Relaxed structures from a DFT study of Si(nPr)(OMe)3 adsorbed on bare TiN(100)

They can include metastable forms and reference structures, such as a clean host or a free molecule. Learned potentials proposed many of the starting structures, and made any amorphous part.

A slab (C6H16N80O3SiTi80), relaxed in r2SCAN+rVV10 with the first 80 atoms held:
186
Lattice="13.3585 0 0 0 13.3585 0 0 0 30" pbc="T T F"
N 0 0 5
N 6.679 0 5
Ti 4.676 0.668 5
Ti 11.355 0.668 5
N 2.672 1.336 5
N 9.351 1.336 5
Ti 0.668 2.004 5
Ti 7.347 2.004 5
N 5.343 2.672 5
N 12.023 2.672 5
Ti 3.34 3.34 5
Ti 10.019 3.34 5
N 1.336 4.008 5
N 8.015 4.008 5
Ti 6.011 4.676 5
Ti 12.691 4.676 5
N 4.008 5.343 5
N 10.687 5.343 5
Ti 2.004 6.011 5
Ti 8.683 6.011 5
N 0 6.679 5
N 6.679 6.679 5
Ti 4.676 7.347 5
Ti 11.355 7.347 5
N 2.672 8.015 5
N 9.351 8.015 5
Ti 0.668 8.683 5
Ti 7.347 8.683 5
N 5.343 9.351 5
N 12.023 9.351 5
Ti 3.34 10.019 5
Ti 10.019 10.019 5
N 1.336 10.687 5
N 8.015 10.687 5
Ti 6.011 11.355 5
Ti 12.691 11.355 5
N 4.008 12.023 5
N 10.687 12.023 5
Ti 2.004 12.691 5
Ti 8.683 12.691 5
Ti 0 0 7.112
Ti 6.679 0 7.112
N 4.676 0.668 7.112
N 11.355 0.668 7.112
Ti 2.672 1.336 7.112
Ti 9.351 1.336 7.112
N 0.668 2.004 7.112
N 7.347 2.004 7.112
Ti 5.343 2.672 7.112
Ti 12.023 2.672 7.112
N 3.34 3.34 7.112
N 10.019 3.34 7.112
Ti 1.336 4.008 7.112
Ti 8.015 4.008 7.112
N 6.011 4.676 7.112
N 12.691 4.676 7.112
Ti 4.008 5.343 7.112
Ti 10.687 5.343 7.112
N 2.004 6.011 7.112
N 8.683 6.011 7.112
Ti 0 6.679 7.112
Ti 6.679 6.679 7.112
N 4.676 7.347 7.112
N 11.355 7.347 7.112
Ti 2.672 8.015 7.112
Ti 9.351 8.015 7.112
N 0.668 8.683 7.112
N 7.347 8.683 7.112
Ti 5.343 9.351 7.112
Ti 12.023 9.351 7.112
N 3.34 10.019 7.112
N 10.019 10.019 7.112
Ti 1.336 10.687 7.112
Ti 8.015 10.687 7.112
N 6.011 11.355 7.112
N 12.691 11.355 7.112
Ti 4.008 12.023 7.112
Ti 10.687 12.023 7.112
N 2.004 12.691 7.112
N 8.683 12.691 7.112
N 6.677 0.001 9.238
N 13.357 0.001 9.237
Ti 4.673 0.668 9.214
Ti 11.357 0.673 9.214
N 2.671 1.337 9.237
N 9.35 1.333 9.238
Ti 0.668 2.004 9.221
Ti 7.347 2.002 9.207
N 5.344 2.675 9.237
N 12.023 2.672 9.237
Ti 3.337 3.337 9.216
Ti 10.022 3.34 9.214
N 1.338 4.007 9.237
N 8.017 4.008 9.235
Ti 6.017 4.694 9.235
Ti 12.697 4.671 9.215
N 4.008 5.344 9.239
N 10.687 5.343 9.237
Ti 2.005 6.01 9.213
Ti 8.672 6.031 9.223
N 13.357 6.678 9.237
Ti 4.694 7.351 9.229
Ti 11.34 7.351 9.236
N 2.673 8.014 9.235
Ti 0.668 8.682 9.207
Ti 7.351 8.683 9.229
N 5.348 9.351 9.243
N 12.021 9.352 9.235
Ti 3.344 10.019 9.227
Ti 9.997 10.007 9.225
N 1.335 10.688 9.237
Ti 6.024 11.343 9.228
Ti 12.691 11.356 9.213
N 4.007 12.024 9.236
N 10.687 12.021 9.236
Ti 1.998 12.696 9.216
Ti 8.677 12.671 9.237
N 6.683 6.689 9.257
N 9.347 8.015 9.251
N 8.012 10.678 9.254
Ti 6.661 0.018 11.227
Ti 2.672 1.339 11.229
Ti 9.35 1.323 11.228
Ti 5.345 2.686 11.229
Ti 12.022 2.67 11.229
Ti 1.336 4.01 11.229
Ti 8.033 3.99 11.222
Ti 3.992 5.341 11.229
Ti 10.697 5.32 11.223
Ti 13.347 6.679 11.228
Ti 2.646 8 11.221
Ti 12.047 9.367 11.221
Ti 1.344 10.687 11.229
Ti 3.995 12.046 11.222
Ti 10.705 12.026 11.222
Ti 0.001 13.357 11.23
N 8.705 5.987 11.325
Ti 6.65 6.585 11.336
Ti 9.459 7.976 11.311
Ti 5.246 9.383 11.25
N 10.048 10.022 11.335
Ti 8.038 10.779 11.331
N 4.671 0.676 11.385
N 11.362 0.669 11.386
N 0.668 2.004 11.386
N 7.347 2.003 11.383
N 3.332 3.338 11.387
N 10.023 3.332 11.387
N 6.007 4.658 11.409
N 12.695 4.667 11.387
N 1.997 6.008 11.384
N 4.649 7.343 11.358
N 11.373 7.34 11.407
N 0.669 8.683 11.387
N 3.323 10.026 11.391
N 5.991 11.377 11.359
N 12.695 11.358 11.387
N 2 12.699 11.389
N 8.689 12.708 11.408
N 7.299 8.704 11.662
O 6.939 6.894 13.361
Si 7.546 8.62 13.419
O 8.019 10.388 13.375
O 9.159 8.075 13.562
H 4.682 8.695 13.574
H 5.289 10.363 13.667
H 8.339 5.497 13.958
H 10.361 9.71 14.015
H 8.781 12.153 14.068
H 6.629 5.102 14.302
C 7.369 5.906 14.268
H 11.069 8.094 14.273
C 5.075 9.462 14.26
C 10.161 8.692 14.361
C 8.097 11.363 14.39
H 7.114 11.816 14.576
H 3.078 10.15 14.764
C 6.379 8.937 14.879
H 7.484 6.326 15.274
C 3.981 9.795 15.267
H 8.468 10.938 15.326
H 6.159 8.021 15.431
H 9.849 8.716 15.409
H 6.75 9.669 15.599
H 3.717 8.915 15.858
H 4.314 10.574 15.957

A slab (C6H16N80O3SiTi80), relaxed in r2SCAN+rVV10 with the first 80 atoms held:
186
Lattice="13.3585 0 0 0 13.3585 0 0 0 30" pbc="T T F"
N 0 0 5
N 6.679 0 5
Ti 4.676 0.668 5
Ti 11.355 0.668 5
N 2.672 1.336 5
N 9.351 1.336 5
Ti 0.668 2.004 5
Ti 7.347 2.004 5
N 5.343 2.672 5
N 12.023 2.672 5
Ti 3.34 3.34 5
Ti 10.019 3.34 5
N 1.336 4.008 5
N 8.015 4.008 5
Ti 6.011 4.676 5
Ti 12.691 4.676 5
N 4.008 5.343 5
N 10.687 5.343 5
Ti 2.004 6.011 5
Ti 8.683 6.011 5
N 0 6.679 5
N 6.679 6.679 5
Ti 4.676 7.347 5
Ti 11.355 7.347 5
N 2.672 8.015 5
N 9.351 8.015 5
Ti 0.668 8.683 5
Ti 7.347 8.683 5
N 5.343 9.351 5
N 12.023 9.351 5
Ti 3.34 10.019 5
Ti 10.019 10.019 5
N 1.336 10.687 5
N 8.015 10.687 5
Ti 6.011 11.355 5
Ti 12.691 11.355 5
N 4.008 12.023 5
N 10.687 12.023 5
Ti 2.004 12.691 5
Ti 8.683 12.691 5
Ti 0 0 7.112
Ti 6.679 0 7.112
N 4.676 0.668 7.112
N 11.355 0.668 7.112
Ti 2.672 1.336 7.112
Ti 9.351 1.336 7.112
N 0.668 2.004 7.112
N 7.347 2.004 7.112
Ti 5.343 2.672 7.112
Ti 12.023 2.672 7.112
N 3.34 3.34 7.112
N 10.019 3.34 7.112
Ti 1.336 4.008 7.112
Ti 8.015 4.008 7.112
N 6.011 4.676 7.112
N 12.691 4.676 7.112
Ti 4.008 5.343 7.112
Ti 10.687 5.343 7.112
N 2.004 6.011 7.112
N 8.683 6.011 7.112
Ti 0 6.679 7.112
Ti 6.679 6.679 7.112
N 4.676 7.347 7.112
N 11.355 7.347 7.112
Ti 2.672 8.015 7.112
Ti 9.351 8.015 7.112
N 0.668 8.683 7.112
N 7.347 8.683 7.112
Ti 5.343 9.351 7.112
Ti 12.023 9.351 7.112
N 3.34 10.019 7.112
N 10.019 10.019 7.112
Ti 1.336 10.687 7.112
Ti 8.015 10.687 7.112
N 6.011 11.355 7.112
N 12.691 11.355 7.112
Ti 4.008 12.023 7.112
Ti 10.687 12.023 7.112
N 2.004 12.691 7.112
N 8.683 12.691 7.112
N 0.002 0 9.237
N 6.681 0 9.235
Ti 4.681 0.687 9.235
Ti 11.361 0.663 9.214
N 2.672 1.336 9.239
N 9.351 1.335 9.237
Ti 0.669 2.002 9.213
Ti 7.336 2.024 9.223
N 12.021 2.671 9.237
Ti 3.359 3.344 9.229
Ti 10.004 3.344 9.236
N 1.337 4.006 9.235
Ti 6.015 4.675 9.229
Ti 12.691 4.674 9.207
N 4.012 5.343 9.243
N 10.685 5.345 9.235
Ti 2.008 6.011 9.227
Ti 8.662 5.999 9.225
N 13.357 6.68 9.237
Ti 4.689 7.336 9.228
Ti 11.355 7.349 9.213
N 2.671 8.017 9.236
N 9.351 8.013 9.236
Ti 0.663 8.688 9.216
Ti 7.341 8.664 9.237
N 5.341 9.352 9.238
N 12.021 9.352 9.237
Ti 3.337 10.019 9.214
Ti 10.022 10.024 9.214
N 1.335 10.688 9.237
N 8.014 10.684 9.238
Ti 6.011 11.353 9.207
Ti 12.69 11.355 9.221
N 4.008 12.026 9.237
N 10.688 12.023 9.237
Ti 2.002 12.688 9.216
Ti 8.686 12.691 9.214
N 5.347 2.682 9.257
N 8.011 4.008 9.252
N 6.676 6.67 9.255
Ti 0 0.002 11.229
Ti 2.656 1.334 11.229
Ti 9.361 1.313 11.223
Ti 12.011 2.672 11.228
Ti 1.31 3.992 11.221
Ti 10.711 5.36 11.222
Ti 0.008 6.68 11.229
Ti 2.659 8.038 11.222
Ti 9.369 8.018 11.222
Ti 12.023 9.349 11.23
Ti 5.325 9.369 11.227
Ti 1.337 10.69 11.229
Ti 8.014 10.674 11.228
Ti 4.01 12.037 11.229
Ti 10.686 12.021 11.229
Ti 6.697 13.341 11.222
N 7.37 1.979 11.325
Ti 5.314 2.578 11.336
Ti 8.123 3.969 11.311
Ti 3.91 5.376 11.25
N 8.713 6.014 11.335
Ti 6.703 6.771 11.332
N 4.671 0.651 11.409
N 11.359 0.659 11.387
N 0.661 2.001 11.384
N 3.313 3.335 11.358
N 10.037 3.333 11.407
N 12.691 4.676 11.387
N 1.987 6.018 11.391
N 4.655 7.37 11.359
N 11.36 7.351 11.387
N 0.664 8.691 11.389
N 7.354 8.7 11.408
N 3.335 10.027 11.385
N 10.026 10.02 11.386
N 6.011 11.354 11.383
N 12.691 11.355 11.386
N 1.997 12.69 11.387
N 8.687 12.683 11.387
N 5.963 4.696 11.662
O 5.602 2.886 13.361
Si 6.21 4.612 13.419
O 6.683 6.381 13.375
O 7.823 4.067 13.562
H 3.352 4.688 13.568
H 3.948 6.36 13.68
H 7.001 1.487 13.956
H 9.024 5.702 14.017
H 7.441 8.147 14.068
H 5.292 1.095 14.304
C 6.033 1.898 14.268
H 9.733 4.085 14.274
C 3.738 5.451 14.263
C 8.825 4.684 14.362
C 6.76 7.355 14.391
H 5.776 7.805 14.58
H 1.737 6.123 14.768
C 5.043 4.928 14.88
H 6.15 2.318 15.273
C 2.639 5.765 15.27
H 7.134 6.93 15.326
H 4.825 4.011 15.432
H 8.512 4.707 15.41
H 5.414 5.66 15.601
H 2.377 4.875 15.847
H 2.966 6.535 15.973

A slab (C6H16N80O3SiTi80), relaxed in r2SCAN+rVV10 with the first 80 atoms held:
186
Lattice="13.3585 0 0 0 13.3585 0 0 0 30" pbc="T T F"
N 0 0 5
N 6.679 0 5
Ti 4.676 0.668 5
Ti 11.355 0.668 5
N 2.672 1.336 5
N 9.351 1.336 5
Ti 0.668 2.004 5
Ti 7.347 2.004 5
N 5.343 2.672 5
N 12.023 2.672 5
Ti 3.34 3.34 5
Ti 10.019 3.34 5
N 1.336 4.008 5
N 8.015 4.008 5
Ti 6.011 4.676 5
Ti 12.691 4.676 5
N 4.008 5.343 5
N 10.687 5.343 5
Ti 2.004 6.011 5
Ti 8.683 6.011 5
N 0 6.679 5
N 6.679 6.679 5
Ti 4.676 7.347 5
Ti 11.355 7.347 5
N 2.672 8.015 5
N 9.351 8.015 5
Ti 0.668 8.683 5
Ti 7.347 8.683 5
N 5.343 9.351 5
N 12.023 9.351 5
Ti 3.34 10.019 5
Ti 10.019 10.019 5
N 1.336 10.687 5
N 8.015 10.687 5
Ti 6.011 11.355 5
Ti 12.691 11.355 5
N 4.008 12.023 5
N 10.687 12.023 5
Ti 2.004 12.691 5
Ti 8.683 12.691 5
Ti 0 0 7.112
Ti 6.679 0 7.112
N 4.676 0.668 7.112
N 11.355 0.668 7.112
Ti 2.672 1.336 7.112
Ti 9.351 1.336 7.112
N 0.668 2.004 7.112
N 7.347 2.004 7.112
Ti 5.343 2.672 7.112
Ti 12.023 2.672 7.112
N 3.34 3.34 7.112
N 10.019 3.34 7.112
Ti 1.336 4.008 7.112
Ti 8.015 4.008 7.112
N 6.011 4.676 7.112
N 12.691 4.676 7.112
Ti 4.008 5.343 7.112
Ti 10.687 5.343 7.112
N 2.004 6.011 7.112
N 8.683 6.011 7.112
Ti 0 6.679 7.112
Ti 6.679 6.679 7.112
N 4.676 7.347 7.112
N 11.355 7.347 7.112
Ti 2.672 8.015 7.112
Ti 9.351 8.015 7.112
N 0.668 8.683 7.112
N 7.347 8.683 7.112
Ti 5.343 9.351 7.112
Ti 12.023 9.351 7.112
N 3.34 10.019 7.112
N 10.019 10.019 7.112
Ti 1.336 10.687 7.112
Ti 8.015 10.687 7.112
N 6.011 11.355 7.112
N 12.691 11.355 7.112
Ti 4.008 12.023 7.112
Ti 10.687 12.023 7.112
N 2.004 12.691 7.112
N 8.683 12.691 7.112
N 0.001 0 9.239
N 6.678 0.002 9.238
Ti 4.657 0.659 9.223
Ti 11.354 0.669 9.226
N 9.349 1.337 9.237
Ti 0.683 1.996 9.224
Ti 7.349 2.005 9.214
N 5.346 2.672 9.236
N 12.023 2.672 9.238
Ti 3.337 3.324 9.232
Ti 10.015 3.345 9.217
N 1.335 4.009 9.237
N 8.014 4.009 9.238
Ti 6.015 4.681 9.215
Ti 12.687 4.673 9.215
N 4.008 5.343 9.237
N 10.686 5.344 9.238
Ti 2.003 6.008 9.207
Ti 8.683 6.011 9.222
N 0 6.681 9.238
N 6.68 6.68 9.237
Ti 4.679 7.349 9.214
Ti 11.352 7.344 9.216
N 2.674 8.015 9.236
N 9.352 8.015 9.237
Ti 0.672 8.7 9.234
Ti 7.353 8.679 9.215
N 12.021 9.349 9.237
N 5.343 9.351 9.238
Ti 3.329 10.039 9.226
Ti 10.018 10.018 9.214
N 1.337 10.694 9.249
N 8.012 10.687 9.238
Ti 5.997 11.358 9.238
Ti 12.706 11.352 9.224
N 10.687 12.021 9.236
Ti 2.008 12.688 9.249
Ti 8.683 12.69 9.208
N 2.671 1.329 9.251
N 4.006 12.024 9.255
Ti 6.701 0.016 11.226
Ti 13.259 0.029 11.229
Ti 9.359 1.336 11.231
Ti 5.367 2.678 11.222
Ti 12.012 2.691 11.227
Ti 1.318 4.024 11.228
Ti 8.017 4.007 11.231
Ti 4.006 5.331 11.229
Ti 10.689 5.345 11.23
Ti 0.002 6.691 11.229
Ti 6.678 6.678 11.23
Ti 2.689 7.997 11.222
Ti 9.35 8.017 11.23
Ti 5.352 9.331 11.225
Ti 12.003 9.345 11.227
Ti 8.003 10.688 11.23
Ti 10.663 12.008 11.225
N 4.707 0.676 11.33
Ti 2.71 1.442 11.324
N 3.359 9.998 11.338
Ti 1.3 10.586 11.32
Ti 4.11 11.994 11.314
N 11.342 0.672 11.403
N 0.65 2.017 11.354
N 7.354 2.008 11.388
N 10.016 3.347 11.388
N 3.348 3.361 11.409
N 6.02 4.679 11.387
N 12.687 4.681 11.387
N 2.005 6.011 11.382
N 8.683 6.011 11.386
N 4.68 7.342 11.387
N 11.347 7.345 11.388
N 0.662 8.662 11.408
N 7.35 8.675 11.388
N 10.012 10.015 11.386
N 6.027 11.35 11.414
N 12.663 11.353 11.362
N 8.684 12.691 11.385
N 1.961 12.7 11.569
O 2.721 1.004 13.343
Si 2.082 12.668 13.327
O 1.493 10.934 13.362
O 3.695 12.126 13.594
H 0.449 1.882 13.898
H 13.098 12.725 13.933
H 4.656 1.226 14.033
H 3.666 10.09 14.026
H 0.999 9.124 14.168
C 3.627 1.493 14.304
H 13.113 10.379 14.349
H 5.19 10.961 14.341
H 3.533 2.58 14.36
C 0.835 10.188 14.359
C 4.101 11.023 14.393
C 0.618 13.159 14.447
H 11.529 1.134 14.593
C 0.322 1.262 14.789
H 3.411 1.068 15.291
C 12.269 1.444 15.338
H 1.221 10.428 15.354
H 3.806 11.177 15.435
H 0.657 12.572 15.373
H 1.053 1.628 15.516
H 12.068 2.487 15.593
H 12.106 0.84 16.234

A slab (C6H16N80O3SiTi80), relaxed in r2SCAN+rVV10 with the first 80 atoms held:
186
Lattice="13.3585 0 0 0 13.3585 0 0 0 30" pbc="T T F"
N 0 0 5
N 6.679 0 5
Ti 4.676 0.668 5
Ti 11.355 0.668 5
N 2.672 1.336 5
N 9.351 1.336 5
Ti 0.668 2.004 5
Ti 7.347 2.004 5
N 5.343 2.672 5
N 12.023 2.672 5
Ti 3.34 3.34 5
Ti 10.019 3.34 5
N 1.336 4.008 5
N 8.015 4.008 5
Ti 6.011 4.676 5
Ti 12.691 4.676 5
N 4.008 5.343 5
N 10.687 5.343 5
Ti 2.004 6.011 5
Ti 8.683 6.011 5
N 0 6.679 5
N 6.679 6.679 5
Ti 4.676 7.347 5
Ti 11.355 7.347 5
N 2.672 8.015 5
N 9.351 8.015 5
Ti 0.668 8.683 5
Ti 7.347 8.683 5
N 5.343 9.351 5
N 12.023 9.351 5
Ti 3.34 10.019 5
Ti 10.019 10.019 5
N 1.336 10.687 5
N 8.015 10.687 5
Ti 6.011 11.355 5
Ti 12.691 11.355 5
N 4.008 12.023 5
N 10.687 12.023 5
Ti 2.004 12.691 5
Ti 8.683 12.691 5
Ti 0 0 7.112
Ti 6.679 0 7.112
N 4.676 0.668 7.112
N 11.355 0.668 7.112
Ti 2.672 1.336 7.112
Ti 9.351 1.336 7.112
N 0.668 2.004 7.112
N 7.347 2.004 7.112
Ti 5.343 2.672 7.112
Ti 12.023 2.672 7.112
N 3.34 3.34 7.112
N 10.019 3.34 7.112
Ti 1.336 4.008 7.112
Ti 8.015 4.008 7.112
N 6.011 4.676 7.112
N 12.691 4.676 7.112
Ti 4.008 5.343 7.112
Ti 10.687 5.343 7.112
N 2.004 6.011 7.112
N 8.683 6.011 7.112
Ti 0 6.679 7.112
Ti 6.679 6.679 7.112
N 4.676 7.347 7.112
N 11.355 7.347 7.112
Ti 2.672 8.015 7.112
Ti 9.351 8.015 7.112
N 0.668 8.683 7.112
N 7.347 8.683 7.112
Ti 5.343 9.351 7.112
Ti 12.023 9.351 7.112
N 3.34 10.019 7.112
N 10.019 10.019 7.112
Ti 1.336 10.687 7.112
Ti 8.015 10.687 7.112
N 6.011 11.355 7.112
N 12.691 11.355 7.112
Ti 4.008 12.023 7.112
Ti 10.687 12.023 7.112
N 2.004 12.691 7.112
N 8.683 12.691 7.112
N 0.001 -0.001 9.238
N 6.679 0.002 9.237
Ti 4.677 0.681 9.23
Ti 11.358 0.667 9.221
N 2.672 1.339 9.234
N 9.348 1.337 9.241
Ti 0.669 2.002 9.223
Ti 7.334 2.009 9.232
N 5.343 2.672 9.241
N 12.024 2.672 9.239
Ti 3.357 3.348 9.24
Ti 10.022 3.337 9.217
N 1.338 4.008 9.239
N 8.013 4.008 9.242
Ti 5.995 4.667 9.23
Ti 12.687 4.678 9.22
N 4.008 5.343 9.241
N 10.685 5.344 9.239
Ti 2.017 6.008 9.23
Ti 8.684 6.012 9.22
N 0.002 6.679 9.24
N 6.679 6.677 9.242
Ti 4.672 7.334 9.231
Ti 11.352 7.349 9.22
N 2.672 8.014 9.237
N 9.35 8.016 9.239
Ti 0.667 8.682 9.221
Ti 7.349 8.688 9.219
N 5.343 9.348 9.241
N 12.022 9.351 9.24
Ti 3.34 10.016 9.219
Ti 10.019 10.019 9.222
N 1.336 10.685 9.239
N 8.016 10.689 9.238
Ti 6.012 11.357 9.22
Ti 12.691 11.355 9.223
N 4.008 12.025 9.24
N 10.688 12.023 9.24
Ti 2.003 12.689 9.222
Ti 8.685 12.691 9.222
Ti 2.665 1.327 11.227
Ti 9.354 1.336 11.231
Ti 12.02 2.672 11.23
Ti 1.327 4.009 11.225
Ti 8.019 4.01 11.23
Ti 10.687 5.344 11.232
Ti 6.685 6.682 11.23
Ti 13.354 6.681 11.23
Ti 2.669 8.019 11.226
Ti 9.352 8.017 11.232
Ti 5.346 9.352 11.231
Ti 12.023 9.351 11.233
Ti 1.335 10.687 11.232
Ti 8.017 10.687 11.232
Ti 4.006 12.017 11.229
Ti 10.687 12.023 11.233
Ti -0.001 13.356 11.232
Ti 6.682 13.355 11.226
Ti 5.343 2.676 11.298
Ti 4.013 5.344 11.3
N 4.673 0.657 11.382
N 11.354 0.668 11.393
N 0.666 2.004 11.387
N 7.355 2.002 11.392
N 3.325 3.332 11.382
N 10.02 3.34 11.391
N 6.029 4.684 11.358
N 12.689 4.676 11.393
N 1.994 6.013 11.387
N 8.685 6.013 11.392
N 11.355 7.348 11.391
N 4.68 7.355 11.391
N 0.667 8.683 11.394
N 7.349 8.685 11.392
N 3.34 10.018 11.393
N 10.02 10.02 11.391
N 6.011 11.354 11.393
N 12.69 11.354 11.393
N 2.002 12.688 11.393
N 8.684 12.691 11.394
O 5.212 2.781 13.577
O 4.058 5.2 13.584
H 2.875 1.087 13.665
H 1.761 3.369 13.91
H 5.439 0.76 13.952
H 0.37 1.284 13.996
H 6.926 1.742 14.033
H 2.411 6.383 14.036
H 3.987 7.215 13.953
C 5.866 1.708 14.286
C 3.472 6.315 14.289
Si 4.126 3.744 14.382
C 2.433 1.444 14.609
C 2.463 2.977 14.658
H 1.033 13.145 14.67
C 1.032 0.874 14.765
H 3.088 1.036 15.387
H 5.729 1.821 15.363
H 3.596 6.194 15.367
H 6.06 5.627 15.515
H 2.092 3.321 15.631
H 6.826 4.029 15.598
H 0.611 1.132 15.74
O 4.755 4.036 15.865
C 6.03 4.654 16.016
H 6.212 4.795 17.08

A slab (C6H16N80O3SiTi80), relaxed in rev-vdW-DF2 with the first 80 atoms held:
186
Lattice="13.3772 0 0 0 13.3772 0 0 0 30.042" pbc="T T F"
N 0 0 5.007
N 6.688 0 5.007
Ti 4.683 0.669 5.007
Ti 11.371 0.669 5.007
N 2.676 1.338 5.007
N 9.364 1.338 5.007
Ti 0.669 2.007 5.007
Ti 7.357 2.007 5.007
N 5.351 2.676 5.007
N 12.04 2.676 5.007
Ti 3.345 3.345 5.007
Ti 10.033 3.345 5.007
N 1.338 4.014 5.007
N 8.026 4.014 5.007
Ti 6.019 4.683 5.007
Ti 12.709 4.683 5.007
N 4.014 5.351 5.007
N 10.702 5.351 5.007
Ti 2.007 6.019 5.007
Ti 8.695 6.019 5.007
N 0 6.688 5.007
N 6.688 6.688 5.007
Ti 4.683 7.357 5.007
Ti 11.371 7.357 5.007
N 2.676 8.026 5.007
N 9.364 8.026 5.007
Ti 0.669 8.695 5.007
Ti 7.357 8.695 5.007
N 5.351 9.364 5.007
N 12.04 9.364 5.007
Ti 3.345 10.033 5.007
Ti 10.033 10.033 5.007
N 1.338 10.702 5.007
N 8.026 10.702 5.007
Ti 6.019 11.371 5.007
Ti 12.709 11.371 5.007
N 4.014 12.04 5.007
N 10.702 12.04 5.007
Ti 2.007 12.709 5.007
Ti 8.695 12.709 5.007
Ti 0 0 7.122
Ti 6.688 0 7.122
N 4.683 0.669 7.122
N 11.371 0.669 7.122
Ti 2.676 1.338 7.122
Ti 9.364 1.338 7.122
N 0.669 2.007 7.122
N 7.357 2.007 7.122
Ti 5.351 2.676 7.122
Ti 12.04 2.676 7.122
N 3.345 3.345 7.122
N 10.033 3.345 7.122
Ti 1.338 4.014 7.122
Ti 8.026 4.014 7.122
N 6.019 4.683 7.122
N 12.709 4.683 7.122
Ti 4.014 5.351 7.122
Ti 10.702 5.351 7.122
N 2.007 6.019 7.122
N 8.695 6.019 7.122
Ti 0 6.688 7.122
Ti 6.688 6.688 7.122
N 4.683 7.357 7.122
N 11.371 7.357 7.122
Ti 2.676 8.026 7.122
Ti 9.364 8.026 7.122
N 0.669 8.695 7.122
N 7.357 8.695 7.122
Ti 5.351 9.364 7.122
Ti 12.04 9.364 7.122
N 3.345 10.033 7.122
N 10.033 10.033 7.122
Ti 1.338 10.702 7.122
Ti 8.026 10.702 7.122
N 6.019 11.371 7.122
N 12.709 11.371 7.122
Ti 4.014 12.04 7.122
Ti 10.702 12.04 7.122
N 2.007 12.709 7.122
N 8.695 12.709 7.122
N 6.691 0 9.248
Ti 4.688 0.688 9.244
Ti 11.377 0.665 9.225
Ti 0.669 2.005 9.223
Ti 7.345 2.027 9.235
Ti 3.364 3.347 9.239
Ti 10.019 3.348 9.244
N 1.339 4.011 9.249
Ti 6.024 4.681 9.238
Ti 12.708 4.681 9.218
N 10.7 5.353 9.249
Ti 2.009 6.02 9.234
Ti 8.672 6.008 9.238
Ti 4.697 7.347 9.238
Ti 11.372 7.359 9.223
N 2.675 8.028 9.249
N 9.364 8.024 9.249
Ti 0.664 8.7 9.226
Ti 7.351 8.676 9.246
Ti 3.341 10.033 9.224
Ti 10.035 10.038 9.224
Ti 6.019 11.369 9.218
Ti 12.708 11.371 9.231
Ti 2.005 12.706 9.226
Ti 8.698 12.708 9.223
N 0.002 0 9.251
N 2.675 1.338 9.253
N 9.364 1.337 9.251
N 5.354 2.685 9.268
N 12.037 2.675 9.251
N 8.023 4.013 9.264
N 4.017 5.351 9.256
N -0.001 6.69 9.25
N 6.685 6.68 9.265
N 5.349 9.365 9.251
N 12.038 9.365 9.251
N 1.337 10.703 9.251
N 8.025 10.698 9.251
N 4.014 12.043 9.251
N 10.703 12.04 9.251
Ti 0 0.001 11.245
Ti 2.659 1.335 11.245
Ti 9.373 1.315 11.238
Ti 12.03 2.675 11.244
Ti 1.313 3.999 11.237
Ti 10.726 5.367 11.236
Ti 0.007 6.689 11.244
Ti 2.663 8.048 11.237
Ti 9.383 8.029 11.236
Ti 5.333 9.382 11.242
Ti 12.04 9.363 11.245
Ti 1.338 10.704 11.245
Ti 8.025 10.691 11.243
Ti 10.702 12.038 11.245
Ti 4.015 12.052 11.244
Ti 6.706 13.359 11.236
N 7.379 1.982 11.343
Ti 5.323 2.584 11.35
Ti 8.129 3.977 11.326
Ti 3.92 5.381 11.259
Ti 6.711 6.778 11.346
N 4.678 0.651 11.422
N 11.375 0.661 11.401
N 0.663 2.003 11.398
N 3.318 3.341 11.374
N 10.05 3.338 11.42
N 12.709 4.682 11.401
N 1.992 6.026 11.404
N 8.725 6.023 11.353
N 4.661 7.378 11.376
N 11.375 7.361 11.401
N 0.665 8.703 11.403
N 7.364 8.712 11.421
N 3.34 10.04 11.399
N 10.04 10.034 11.4
N 6.02 11.37 11.398
N 12.708 11.371 11.4
N 2 12.707 11.401
N 8.7 12.702 11.4
N 5.97 4.703 11.687
O 5.599 2.88 13.387
O 6.696 6.403 13.401
Si 6.214 4.62 13.456
O 7.839 4.066 13.591
H 3.326 4.727 13.639
H 3.934 6.402 13.774
H 7.012 1.482 14.002
H 9.061 5.698 14.064
H 7.459 8.183 14.092
H 5.286 1.06 14.299
C 6.022 1.879 14.295
H 9.757 4.06 14.313
C 3.733 5.477 14.349
C 8.847 4.671 14.403
C 6.768 7.388 14.416
H 5.777 7.846 14.598
C 5.051 4.936 14.931
H 1.734 6.145 14.915
H 6.105 2.288 15.318
C 2.654 5.771 15.391
H 7.138 6.965 15.363
H 4.841 4.006 15.48
H 8.53 4.689 15.458
H 5.449 5.659 15.658
H 2.4 4.862 15.958
H 3 6.53 16.109
